Relaxed structures: GaAs0.5Sb0.5/In0.25Al0.75As0.875Sb0.125 on InP(001)

Each layer is strained to the substrate's lattice, and an alloy is one quasirandom cell.

A superlattice of the two layers (Al18As35Ga24In6Sb13), relaxed in r2SCAN:
96
Lattice="8.3226 0 0 0 8.3226 0 0 0 34.9213" pbc="T T T"
Ga 0.015 0.053 0.742
Ga 8.274 4.11 0.678
Ga 4.154 0.11 0.846
Ga 4.244 4.041 0.82
As 6.279 0.037 2.16
As 2.05 0.066 2.204
As 6.298 4.122 2.172
Sb 2.054 4.115 2.257
Ga 6.319 6.249 3.505
Ga 6.286 2.07 3.608
Ga 1.99 6.368 3.618
Ga 2.054 1.972 3.756
As 4.209 2.035 5.032
As 8.282 6.282 5.016
As 8.287 2.046 5.081
Sb 4.19 6.27 5.062
Ga 8.314 4.173 6.374
Ga 4.167 4.034 6.466
Ga 8.227 8.318 6.48
Ga 4.277 0.111 6.573
Sb 2.059 0.031 8.011
As 6.284 0.041 7.995
Sb 2.049 4.121 8.005
Sb 6.271 4.135 8.007
Ga 6.245 6.365 9.415
Ga 6.348 1.971 9.533
Ga 2.086 6.239 9.538
Ga 1.96 2.073 9.651
Sb 4.194 2.035 11.064
As 8.274 2.03 11.076
Sb 4.209 6.29 11.056
Sb 8.282 6.266 11.053
Ga 8.204 4.049 12.487
Ga 8.312 0.083 12.609
Ga 4.302 4.165 12.56
Ga 4.165 8.322 12.718
Sb 2.074 4.147 13.943
As 2.041 0.022 14.042
As 6.27 4.131 14.023
As 6.276 0.02 14.06
Ga 6.338 6.228 15.396
Ga 1.974 6.308 15.437
Ga 2.097 2.024 15.48
Ga 6.231 2.085 15.469
As 0.013 2.161 16.801
As 4.148 2.059 16.891
As 8.311 6.164 16.885
Sb 4.163 6.258 16.902
In 0 0.049 18.341
Al 0.026 4.111 18.293
Al 4.155 0.115 18.407
Al 4.13 4.043 18.353
As 6.251 4.012 19.633
As 6.152 0.138 19.812
As 2.069 4.119 19.77
As 2.162 0.039 19.871
Al 2.046 6.224 21.143
In 6.259 6.184 21.109
Al 6.219 2.132 21.236
Al 2.103 2.099 21.268
As 8.305 2.112 22.552
As 0.077 6.219 22.584
As 4.182 2.128 22.716
Sb 4.088 6.219 22.8
In 8.247 0.013 24.116
Al 4.258 0.13 24.195
In 0.012 4.154 24.207
Al 4.161 4.053 24.284
As 6.166 0.017 25.748
As 2.178 4.139 25.735
As 6.152 4.149 25.725
Sb 2.152 0.017 25.754
Al 6.2 2.103 27.127
Al 6.185 6.223 27.113
Al 2.103 2.196 27.205
Al 2.122 6.124 27.193
As 8.305 2.207 28.435
As 8.298 6.124 28.461
As 4.157 2.103 28.59
As 4.172 6.223 28.612
In 0.025 0.029 29.894
Al 8.303 4.135 29.944
Al 4.133 0.014 29.963
Al 4.164 4.15 30.003
As 6.161 0.116 31.334
As 6.254 4.055 31.33
As 2.051 4.147 31.369
As 2.153 0.011 31.455
Al 2.092 2.098 32.829
Al 6.223 2.073 32.813
Al 1.993 6.222 32.766
In 6.321 6.257 32.76
As 4.171 2.081 34.244
As 8.31 2.064 34.175
Sb 4.084 6.235 34.345
As 0.088 6.257 34.315
